Relaxed structures from a DFT study of P substituting for Ni at the coincidence interface of NiAl(110) with O-terminated α-quartz SiO2(0001)

They can include metastable forms and reference structures, such as a clean host or a free molecule. Learned potentials proposed many of the starting structures, and made any amorphous part.

A periodic cell (Al64Ni63P), relaxed in r2SCAN:
128
Lattice="11.455 0 0 0 11.455 0 0 0 11.455" pbc="T T T"
Ni 2.898 0.001 0.005
Ni 5.727 0.002 0.005
Ni 8.563 0.002 0.006
P 11.451 0.003 0.011
Ni 2.848 2.849 0.005
Ni 8.608 2.85 0.004
Ni 0 2.897 0.006
Ni 5.728 2.865 0.005
Ni 0 5.729 0.005
Ni 2.863 5.728 0.005
Ni 5.728 5.729 0.005
Ni 8.592 5.73 0.005
Ni 0 8.56 0.006
Ni 2.847 8.61 0.005
Ni 5.728 8.593 0.005
Ni 8.608 8.608 0.004
Al 4.304 1.439 1.442
Al 7.152 1.439 1.442
Al 1.438 4.305 1.443
Al 4.296 4.297 1.433
Al 7.16 4.298 1.433
Al 10.018 4.306 1.442
Al 1.437 7.152 1.442
Al 4.296 7.161 1.433
Al 7.16 7.161 1.433
Al 10.018 7.153 1.443
Al 4.304 10.02 1.443
Al 7.152 10.019 1.441
Al 1.475 1.475 1.478
Al 9.979 1.48 1.482
Al 1.475 9.983 1.478
Al 9.979 9.979 1.48
Ni 0 0.001 2.895
Ni 2.848 0.002 2.852
Ni 5.727 0.002 2.868
Ni 8.607 0.001 2.854
Ni 0.001 2.85 2.854
Ni 2.888 2.889 2.894
Ni 5.728 2.872 2.875
Ni 8.566 2.89 2.895
Ni 0 5.729 2.869
Ni 2.87 5.729 2.875
Ni 5.727 5.729 2.863
Ni 8.585 5.729 2.876
Ni 0.002 8.608 2.853
Ni 2.888 8.568 2.893
Ni 5.727 8.586 2.875
Ni 8.566 8.568 2.896
Al 1.436 1.437 4.308
Al 4.296 1.43 4.301
Al 7.159 1.429 4.301
Al 10.019 1.438 4.309
Al 1.429 4.297 4.301
Al 4.303 4.304 4.308
Al 7.152 4.305 4.309
Al 10.028 4.297 4.301
Al 1.429 7.161 4.301
Al 4.303 7.154 4.308
Al 7.152 7.154 4.309
Al 10.027 7.162 4.301
Al 1.437 10.021 4.308
Al 4.296 10.029 4.3
Al 7.159 10.028 4.301
Al 10.019 10.02 4.308
Ni 0 0.002 5.734
Ni 2.863 0.002 5.731
Ni 5.728 0.001 5.733
Ni 8.592 0.001 5.733
Ni 0 2.865 5.733
Ni 2.87 2.87 5.732
Ni 5.727 2.859 5.733
Ni 8.586 2.871 5.733
Ni 0.001 5.729 5.733
Ni 2.858 5.73 5.733
Ni 5.727 5.729 5.734
Ni 8.598 5.728 5.733
Ni 0.001 8.594 5.732
Ni 2.87 8.587 5.732
Ni 5.727 8.599 5.734
Ni 8.586 8.588 5.733
Al 1.437 1.438 7.156
Al 4.296 1.429 7.165
Al 7.16 1.429 7.165
Al 10.018 1.438 7.156
Al 1.429 4.296 7.165
Al 4.303 4.303 7.158
Al 7.152 4.305 7.158
Al 10.028 4.297 7.165
Al 1.428 7.162 7.165
Al 4.303 7.155 7.158
Al 7.153 7.154 7.157
Al 10.027 7.162 7.165
Al 1.437 10.02 7.156
Al 4.296 10.029 7.165
Al 7.16 10.028 7.165
Al 10.019 10.02 7.156
Ni 0 0.002 8.563
Ni 2.848 0.002 8.613
Ni 5.729 0.001 8.598
Ni 8.609 0 8.613
Ni 0 2.849 8.612
Ni 2.888 2.888 8.571
Ni 5.729 2.871 8.591
Ni 8.568 2.89 8.572
Ni 0.001 5.729 8.597
Ni 2.87 5.729 8.59
Ni 5.728 5.729 8.602
Ni 8.586 5.73 8.589
Ni 0 8.61 8.612
Ni 2.888 8.57 8.572
Ni 5.728 8.587 8.591
Ni 8.568 8.569 8.571
Al 4.304 1.439 10.023
Al 7.152 1.438 10.023
Al 1.473 1.475 9.988
Al 9.982 1.475 9.986
Al 1.437 4.304 10.023
Al 4.295 4.297 10.032
Al 7.16 4.298 10.032
Al 10.019 4.306 10.023
Al 1.437 7.153 10.023
Al 4.295 7.161 10.032
Al 7.16 7.161 10.032
Al 10.018 7.153 10.022
Al 1.472 9.984 9.988
Al 4.304 10.019 10.023
Al 7.153 10.02 10.024
Al 9.983 9.984 9.987

A periodic cell (Al92Ni91O96PSi40), relaxed in r2SCAN with the first 54 atoms held:
320
Lattice="8.5906 0 0 0 20.2483 0 -0.2055 -1.1179 22.9978" pbc="T T T"
Al 0.323 1.729 0.011
Al 5.979 9.548 0.025
Al 0.394 13.598 -0.001
Ni 4.376 11.595 0.145
Ni 4.623 15.631 0.084
Ni 7.573 15.771 0.084
Al 6.074 5.73 0.183
Ni 1.766 19.882 0.2
Ni 4.412 19.917 0.238
Ni 7.407 20.069 0.189
Ni 7.306 3.6 0.286
Ni 2.131 4.267 0.263
Ni 1.568 7.398 0.301
Ni 7.726 11.599 0.334
Ni 4.506 3.777 0.377
Ni 7.671 7.635 0.387
Ni 3.167 9.546 0.438
Ni 1.755 11.624 0.533
O 2.204 10.683 20.132
Si 1.721 12.199 20.113
Si 6.151 -0.818 20.418
Si 1.805 7.101 20.401
Si 5.924 9.851 20.381
Si 6.051 14.707 20.443
Si 1.688 17.089 20.406
Si 5.831 4.633 20.533
Si 1.35 2.234 20.606
O 5.475 0.411 21.19
O 1.165 8.38 21.202
O 6.087 8.532 21.294
O 2.344 15.921 21.348
O 1.01 3.581 21.419
O 5.422 11.062 21.354
O 6.557 13.489 21.383
O 5.229 15.69 21.448
O 6.41 18.176 21.432
O 2.326 6.003 21.451
Al 2.36 9.73 21.535
O 0.728 17.831 21.503
O 6.87 3.853 21.569
O 1.46 12.817 21.64
O 1.416 0.973 21.668
O 4.889 5.296 21.715
Al -0.101 4.444 22.546
Al 3.287 5 22.596
Al 5.874 12.322 22.563
Al 5.809 16.915 22.613
Al 5.644 0.659 22.918
Al 0.334 8.46 22.94
Al 3.006 16.685 22.894
Al 0.069 16.781 22.876
Al 2.833 0.674 22.972
Al 2.891 12.56 22.989
Ni 1.487 14.754 22.977
Ni 4.695 13.733 1.831
Ni 4.662 17.791 1.835
Ni 7.375 17.812 1.774
Ni 7.427 13.737 1.921
Al 3.175 15.748 1.941
Ni 1.736 17.771 1.907
Ni 7.424 1.651 2.009
Al 0.364 3.655 2.034
Al 0.328 15.738 1.969
Al 6.058 15.76 1.977
Al 0.268 19.822 2.048
Ni 1.721 1.558 2.066
Ni 4.568 1.607 2.078
Ni 4.496 5.673 2.062
Ni 7.554 5.652 2.068
Al 6.011 7.649 2.087
Al 3.199 7.736 2.055
Ni 7.48 9.663 2.061
Al 6.047 11.711 2.063
Ni 1.758 13.711 2.093
Al 3.126 19.814 2.124
Al 6.004 19.864 2.063
Al 6.001 3.659 2.203
Ni 1.77 5.702 2.182
Ni 4.722 9.709 2.19
Al 3.267 11.689 2.248
Al 3.117 3.592 2.251
Al 0.372 7.698 2.269
Ni 1.693 9.721 2.311
Al 0.286 11.718 2.318
Al 0.271 17.77 3.922
Al 3.189 17.773 3.943
Al 6.032 13.751 4.047
Ni 1.754 15.751 3.954
Ni 4.621 15.771 3.982
Ni 7.455 15.756 4.001
Al 6.037 17.79 3.965
Al 0.282 1.59 4.093
Al 3.142 1.581 4.14
Al 6.037 1.595 4.114
Ni 7.494 3.617 4.113
Al 0.322 5.643 4.139
Al 6.03 5.637 4.104
Ni 7.442 7.648 4.117
Ni 4.608 7.655 4.077
Al 3.219 13.747 4.08
Al 0.299 13.754 4.107
Ni 1.69 19.806 4.077
Ni 4.6 19.806 4.065
Ni 7.458 19.809 4.069
Ni 1.688 3.608 4.18
Ni 4.591 3.612 4.172
Al 3.169 5.645 4.163
Ni 1.804 7.683 4.171
Al 0.29 9.7 4.214
Al 3.215 9.695 4.201
Al 6.066 9.687 4.159
Ni 1.78 11.717 4.239
Ni 4.667 11.715 4.208
Ni 7.418 11.749 4.209
Ni 1.725 17.795 5.889
Al 0.358 15.749 6.042
Al 3.141 15.758 6.036
Al 6.032 15.763 6.049
Ni 4.573 17.798 6.001
Ni 7.489 17.762 5.987
Ni 4.605 1.615 6.146
Ni 7.483 5.646 6.118
Al 6.05 7.65 6.144
Ni 1.771 13.716 6.15
Al 0.296 19.811 6.116
Al 3.14 19.825 6.085
Al 6.033 19.812 6.083
Ni 1.687 1.581 6.184
Ni 7.484 1.58 6.179
Al 0.305 3.612 6.205
Al 3.128 3.619 6.182
Al 6.064 3.607 6.18
Ni 4.608 5.624 6.155
Ni 1.732 5.672 6.163
Al 0.313 7.679 6.157
Al 3.182 7.667 6.172
Ni 1.753 9.709 6.218
Ni 4.642 9.67 6.216
Ni 7.459 9.691 6.17
Al 0.295 11.743 6.22
Al 3.216 11.712 6.216
Al 6.051 11.738 6.243
Ni 4.615 13.745 6.16
Ni 7.462 13.758 6.164
Ni 4.489 15.796 8.034
Ni 7.591 15.767 8.025
Al 0.358 17.78 7.959
Al 3.084 17.801 7.961
Al 6.034 17.767 7.968
Al 3.156 1.591 8.116
Al 0.294 5.609 8.119
Al 6.091 5.631 8.099
Ni 4.613 7.648 8.119
Al 0.285 9.79 8.13
Ni 4.554 19.791 8.061
Ni 7.468 19.801 8.135
Al 6.038 1.539 8.154
Al 0.288 1.585 8.248
Ni 4.547 3.619 8.163
Al 3.153 5.656 8.162
Ni 1.696 7.702 8.239
Ni 7.528 7.658 8.224
Al 3.193 9.673 8.194
Al 6.083 9.687 8.172
Al 0.364 13.73 8.157
Al 3.22 13.728 8.2
Al 5.965 13.833 8.236
Ni 1.725 19.844 8.229
Ni 1.73 3.639 8.347
Ni 7.546 3.609 8.282
Ni 1.811 11.732 8.261
Ni 4.632 11.695 8.268
Ni 1.782 15.709 8.285
Ni 7.38 11.774 8.367
Ni 6.079 15.844 9.846
Ni 4.551 17.758 9.767
Ni 7.477 17.833 9.798
Ni 7.496 13.814 9.944
Ni 4.572 1.589 10.006
Ni 4.69 5.686 9.961
Ni 1.67 5.754 10.011
Ni 1.656 9.65 10.026
Ni 4.688 9.676 10.011
Ni 1.68 17.814 9.957
Ni 1.843 1.588 10.067
Ni 7.357 1.649 10.143
Al 5.99 3.629 10.089
Ni 7.494 5.736 10.095
P 0.35 7.632 10.135
Ni 7.549 9.479 10.074
Ni 1.796 13.65 10.111
Al 5.96 7.683 10.199
Ni 5.925 19.733 10.178
Al 0.124 -0.379 10.345
Al 0.299 11.752 10.323
Al 0.245 15.864 10.316
Al 3.3 -0.498 10.428
Al 3.263 7.692 10.398
Al 3.245 11.602 10.353
Al 3.288 15.818 10.353
Al 3.244 3.687 10.48
Al 0.381 3.584 10.587
Al 6.042 11.701 10.581
O 4.57 12.352 11.626
O 7.615 11.328 11.711
O 3.154 14.545 11.653
Al 6.008 17.517 11.662
O 0.191 15.341 12.022
Al 5.54 0.882 12.101
Al 1.363 18.37 12.179
O 0.314 -0.42 12.316
O 0.626 4.189 12.298
O 3.591 4.151 12.259
Al 5.272 5.401 12.271
O 7.085 5.656 12.292
O 2.761 7.93 12.29
Al 0.972 7.991 12.357
O 2.91 19.209 12.549
Si 3.947 13.515 12.646
O 7.099 1.447 12.68
O 4.613 17.175 12.689
O 7.231 17.381 12.899
O 4.432 1.725 13.141
O 0.421 9.428 13.074
Si 8.333 5.178 13.173
O 4.983 6.832 13.183
Si 8.128 10.752 13.18
Si 8.209 16.183 13.238
Si 8.279 0.653 13.394
Si 4.024 18.433 13.439
Si 3.992 3.184 13.501
Si 3.83 7.825 13.547
O 5.131 14.281 13.473
O 0.636 6.615 13.697
O 2.962 12.72 13.703
O 0.992 17.237 13.68
O 5.241 19.52 13.731
O 0.41 11.958 13.827
O 0.798 1.692 13.937
O 5.294 4.183 13.918
O 4.413 9.27 13.987
O 6.8 10.414 14.01
O 7.563 15.183 14.348
O 7.785 4.601 14.596
O 7.663 -0.178 14.665
O 2.927 3.097 14.711
Si 1.769 12.184 14.688
O 2.98 7.196 14.775
Si 6.086 14.594 14.761
O 3.3 17.931 14.805
Si 5.698 9.661 14.895
Si 6.163 -0.59 15.097
Si 1.822 17.385 15.133
Si 1.735 2.096 15.182
Si 6.301 4.402 15.212
Si 1.461 6.939 15.191
O 2.04 10.767 15.456
O 6.241 13.188 15.538
O 6.286 8.315 15.59
O 1.725 15.907 15.688
O 2.227 0.698 15.82
O 0.936 8.316 15.847
O 1.518 13.296 15.832
O 5.442 15.687 15.775
O 6.128 18.254 15.852
O 5.469 0.559 15.982
O 5.827 5.708 16.016
O 5.271 10.72 16.023
O 6.211 3.089 16.111
O 1.398 5.645 16.122
O 1.153 18.482 16.092
O 0.974 2.973 16.316
Si 1.546 9.676 16.56
Si 6.052 7.163 16.699
Si 5.723 12.135 16.652
Si 1.574 14.652 16.691
Si 5.753 16.955 16.738
Si 1.712 -0.434 16.854
Si 5.675 1.819 16.958
Si 1.235 4.356 17.106
O 2.83 9.259 17.439
O 4.392 12.659 17.388
O 0.362 10.267 17.486
O 0.201 14.78 17.534
O 4.255 2.2 17.633
O 7.388 7.053 17.612
O 4.759 7.496 17.594
O 2.877 14.74 17.634
O 4.406 17.211 17.606
O 0.466 0.125 17.69
O 6.925 11.939 17.692
O 7.055 16.724 17.671
O 2.986 -0.81 17.753
O 2.579 4.219 18.027
O -0.117 4.631 17.957
O 6.764 1.443 18.065
Si 3.865 8.544 18.447
Si 3.842 13.737 18.445
Si 8.05 11.142 18.515
Si 8.144 15.893 18.523
Si 3.874 18.388 18.596
Si 3.605 3.168 18.749
Si 7.951 5.985 18.687
Si 8.043 0.762 18.759
O 0.806 16.749 19.087
O 4.819 9.603 19.198
O 0.371 12.284 19.232
O 5.109 14.419 19.158
O 5.211 19.065 19.154
O 0.652 6.571 19.424
O 0.186 1.962 19.54
O 4.851 3.884 19.503
O 3.049 7.686 19.554
O 7.33 10.211 19.624
O 2.928 13.098 19.585
O 6.739 5.654 19.697
O 7.589 -0.395 19.779
O 2.77 2.32 19.835
O 7.418 15.312 19.83
O 2.962 17.906 19.833

A periodic cell (Al92Ni91O96PSi40), relaxed in r2SCAN with the first 54 atoms held:
320
Lattice="8.5906 0 0 0 20.2483 0 -0.2055 -1.1179 22.9978" pbc="T T T"
Al 0.323 1.729 0.011
Al 5.979 9.548 0.025
Al 0.394 13.598 -0.001
Ni 4.376 11.595 0.145
Ni 4.623 15.631 0.084
Ni 7.573 15.771 0.084
Al 6.074 5.73 0.183
Ni 1.766 19.882 0.2
Ni 4.412 19.917 0.238
Ni 7.407 20.069 0.189
Ni 7.306 3.6 0.286
Ni 2.131 4.267 0.263
Ni 1.568 7.398 0.301
Ni 7.726 11.599 0.334
Ni 4.506 3.777 0.377
Ni 7.671 7.635 0.387
Ni 3.167 9.546 0.438
Ni 1.755 11.624 0.533
O 2.204 10.683 20.132
Si 1.721 12.199 20.113
Si 6.151 -0.818 20.418
Si 1.805 7.101 20.401
Si 5.924 9.851 20.381
Si 6.051 14.707 20.443
Si 1.688 17.089 20.406
Si 5.831 4.633 20.533
Si 1.35 2.234 20.606
O 5.475 0.411 21.19
O 1.165 8.38 21.202
O 6.087 8.532 21.294
O 2.344 15.921 21.348
O 1.01 3.581 21.419
O 5.422 11.062 21.354
O 6.557 13.489 21.383
O 5.229 15.69 21.448
O 6.41 18.176 21.432
O 2.326 6.003 21.451
Al 2.36 9.73 21.535
O 0.728 17.831 21.503
O 6.87 3.853 21.569
O 1.46 12.817 21.64
O 1.416 0.973 21.668
O 4.889 5.296 21.715
Al -0.101 4.444 22.546
Al 3.287 5 22.596
Al 5.874 12.322 22.563
Al 5.809 16.915 22.613
Al 5.644 0.659 22.918
Al 0.334 8.46 22.94
Al 3.006 16.685 22.894
Al 0.069 16.781 22.876
Al 2.833 0.674 22.972
Al 2.891 12.56 22.989
Ni 1.487 14.754 22.977
Ni 4.696 13.734 1.822
Ni 4.658 17.796 1.835
Ni 7.37 17.811 1.771
Ni 7.422 13.742 1.914
Al 3.173 15.749 1.937
Ni 1.738 17.775 1.897
Ni 7.42 1.65 2.011
Al 0.359 3.661 2.037
Al 0.328 15.74 1.962
Al 6.05 15.763 1.974
Al 0.268 19.829 2.043
Ni 1.719 1.566 2.065
Ni 4.566 1.615 2.075
Ni 4.494 5.677 2.066
Ni 7.55 5.663 2.073
Al 3.196 7.74 2.057
Al 6.002 7.656 2.083
Ni 7.478 9.665 2.053
Al 6.045 11.715 2.074
Ni 1.752 13.711 2.094
Al 3.122 19.824 2.12
Al 6.001 19.869 2.061
Al 6.002 3.667 2.205
Ni 1.765 5.706 2.185
Ni 4.715 9.718 2.192
Al 3.115 3.6 2.253
Al 0.371 7.705 2.265
Ni 1.691 9.727 2.311
Al 0.279 11.723 2.32
Al 3.264 11.696 2.256
Ni 1.75 15.766 3.943
Al 0.272 17.787 3.903
Al 3.181 17.785 3.932
Al 6.029 13.759 4.04
Ni 4.605 15.779 3.981
Ni 7.455 15.772 3.979
Al 6.029 17.804 3.956
Al 0.28 1.609 4.095
Al 3.138 1.596 4.14
Al 6.033 1.608 4.112
Ni 7.49 3.632 4.119
Al 6.027 5.647 4.112
Al 0.314 5.654 4.146
Ni 4.602 7.669 4.084
Ni 7.437 7.659 4.104
Al 0.296 13.764 4.106
Al 3.196 13.755 4.076
Ni 1.687 19.828 4.072
Ni 4.591 19.821 4.061
Ni 7.459 19.825 4.064
Ni 1.682 3.628 4.184
Ni 4.589 3.624 4.171
Al 3.164 5.655 4.17
Ni 1.798 7.69 4.166
Al 0.286 9.709 4.211
Al 3.203 9.71 4.206
Al 6.061 9.704 4.156
Ni 4.656 11.73 4.232
Ni 7.427 11.761 4.239
Ni 1.754 11.728 4.254
Ni 1.719 17.825 5.874
Ni 7.5 17.8 5.944
Al 0.363 15.776 6.017
Al 3.117 15.776 6.039
Al 6.021 15.787 6.014
Ni 4.548 17.819 5.989
Ni 4.605 1.624 6.144
Ni 7.486 5.661 6.143
Al 6.024 7.658 6.13
Ni 7.461 9.676 6.146
Ni 4.577 13.769 6.111
Al 0.293 19.834 6.11
Al 3.132 19.842 6.083
Al 6.029 19.826 6.071
Ni 1.679 1.605 6.19
Ni 7.478 1.599 6.186
Al 0.298 3.639 6.219
Al 3.123 3.625 6.175
Al 6.064 3.618 6.182
Ni 4.605 5.624 6.166
Ni 1.712 5.678 6.183
Al 0.31 7.686 6.155
Al 3.189 7.68 6.161
Ni 1.721 9.734 6.228
Ni 4.633 9.699 6.216
Al 3.188 11.728 6.229
Ni 1.737 13.728 6.182
Ni 7.489 13.785 6.164
Al 0.269 11.74 6.282
Al 6.054 11.755 6.259
Ni 7.585 15.839 7.923
Al 0.365 17.795 7.944
Al 6.03 17.764 7.918
Ni 4.467 15.794 8.027
Al 3.079 17.794 7.971
Al 3.154 1.581 8.112
Al 6.087 5.63 8.115
Ni 1.771 7.695 8.137
Ni 7.443 7.692 8.118
Al 5.944 13.871 8.104
Ni 4.558 19.779 8.05
Ni 7.458 19.8 8.127
Al 6.035 1.535 8.156
Al 0.283 1.58 8.249
Ni 4.539 3.605 8.15
Al 3.151 5.648 8.154
Al 0.278 5.691 8.231
Ni 4.606 7.664 8.16
Al 0.264 9.729 8.201
Al 3.181 9.691 8.187
Al 6.074 9.722 8.155
Al 3.209 13.729 8.2
Ni 1.723 19.84 8.22
Ni 1.722 3.624 8.311
Ni 7.546 3.606 8.275
Ni 4.604 11.705 8.258
Ni 1.776 11.754 8.296
Al 0.305 13.746 8.265
Ni 1.741 15.678 8.339
Ni 7.304 11.864 8.489
Ni 4.624 17.682 9.749
Ni 6.144 15.677 9.848
Ni 7.446 17.801 9.756
Ni 4.563 1.563 10.005
Ni 1.761 5.641 10.035
Ni 4.67 5.684 9.967
Ni 1.723 9.647 10.043
Ni 4.683 9.62 10.016
Ni 1.675 17.808 9.957
Ni 1.839 1.563 10.063
Ni 7.368 1.623 10.147
Al 5.968 3.586 10.079
Ni 0.304 7.618 10.07
Ni 7.431 9.589 10.077
Ni 7.395 5.571 10.152
Al 6.09 7.645 10.223
Ni 1.89 13.606 10.158
P 7.141 13.721 10.173
Ni 5.923 19.71 10.174
Al 0.113 -0.424 10.339
Al 0.197 15.837 10.313
Al 3.156 7.646 10.418
Al 3.25 11.564 10.38
Al 0.362 11.672 10.35
Al 3.275 15.805 10.352
Al 3.324 19.697 10.396
Al 3.244 3.655 10.494
Al 0.391 3.565 10.611
Al 6.01 11.581 10.759
O 3.181 14.504 11.64
Al 6.051 17.494 11.647
O 7.696 11.259 11.732
O 4.536 12.27 11.709
O 0.306 15.387 12.03
Al 5.539 0.852 12.107
Al 0.958 8.02 12.211
Al 1.387 18.369 12.184
O 0.33 -0.429 12.31
O 3.638 4.131 12.262
O 0.65 4.172 12.311
Al 5.277 5.384 12.286
O 7.085 5.588 12.3
O 2.784 7.929 12.288
O 7.111 1.429 12.649
O 2.937 19.191 12.552
Si 3.947 13.494 12.679
O 4.648 17.159 12.666
O 7.266 17.367 12.886
O 0.517 9.401 13.144
O 4.452 1.708 13.157
Si 8.361 5.178 13.182
O 4.997 6.827 13.179
Si 8.194 10.697 13.217
Si 8.259 16.185 13.239
Si 8.291 0.65 13.382
Si 4.055 18.41 13.429
Si 4.017 3.169 13.518
Si 3.837 7.82 13.545
O 5.137 14.271 13.48
O 0.642 6.595 13.695
O 1.015 17.256 13.698
O 5.267 19.507 13.715
O 2.953 12.745 13.751
O 0.806 1.689 13.929
O 5.306 4.171 13.942
O 0.416 11.946 13.864
O 4.431 9.264 13.981
O 6.83 10.375 13.997
O 7.588 15.172 14.322
O 7.804 4.587 14.602
O 7.675 -0.172 14.658
O 2.935 3.089 14.711
Si 1.77 12.179 14.728
O 2.991 7.196 14.775
Si 6.111 14.595 14.754
O 3.341 17.904 14.801
Si 5.713 9.652 14.89
Si 6.176 -0.585 15.091
Si 1.856 17.38 15.143
Si 1.737 2.097 15.179
Si 6.325 4.397 15.225
Si 1.461 6.938 15.164
O 2.056 10.765 15.486
O 6.27 13.196 15.543
O 6.287 8.313 15.605
O 1.74 15.898 15.687
O 2.228 0.698 15.82
O 5.47 15.696 15.763
O 0.942 8.304 15.856
O 1.508 13.286 15.874
O 6.144 18.262 15.851
O 5.473 0.564 15.969
O 5.845 5.702 16.026
O 5.287 10.733 16
O 6.231 3.086 16.129
O 1.411 5.649 16.116
O 1.193 18.474 16.106
O 0.979 2.974 16.312
Si 1.549 9.657 16.569
Si 5.735 12.139 16.646
Si 6.058 7.159 16.709
Si 1.574 14.655 16.705
Si 5.759 16.963 16.734
Si 1.726 -0.429 16.862
Si 5.68 1.815 16.96
Si 1.243 4.363 17.094
O 4.401 12.671 17.374
O 2.833 9.247 17.45
O 0.364 10.256 17.495
O 0.195 14.796 17.536
O 4.26 2.195 17.634
O 7.393 7.059 17.623
O 4.764 7.482 17.608
O 4.403 17.22 17.59
O 0.472 0.117 17.695
O 6.926 11.933 17.697
O 2.876 14.747 17.651
O 7.049 16.737 17.683
O 3.001 -0.79 17.766
O 2.583 4.216 18.022
O -0.11 4.632 17.951
O 6.762 1.421 18.067
Si 3.846 13.735 18.444
Si 3.87 8.535 18.452
Si 8.054 11.137 18.517
Si 8.14 15.903 18.529
Si 3.878 18.389 18.595
Si 3.606 3.167 18.746
Si 7.956 5.982 18.686
Si 8.046 0.755 18.762
O 0.803 16.758 19.089
O 4.823 9.601 19.196
O 0.373 12.284 19.231
O 5.113 14.417 19.158
O 5.218 19.056 19.154
O 0.655 6.567 19.427
O 0.185 1.959 19.542
O 4.851 3.881 19.506
O 3.058 7.686 19.568
O 7.334 10.214 19.633
O 2.936 13.089 19.584
O 6.745 5.648 19.697
O 7.594 -0.399 19.787
O 2.769 2.32 19.835
O 7.418 15.318 19.836
O 2.965 17.9 19.828
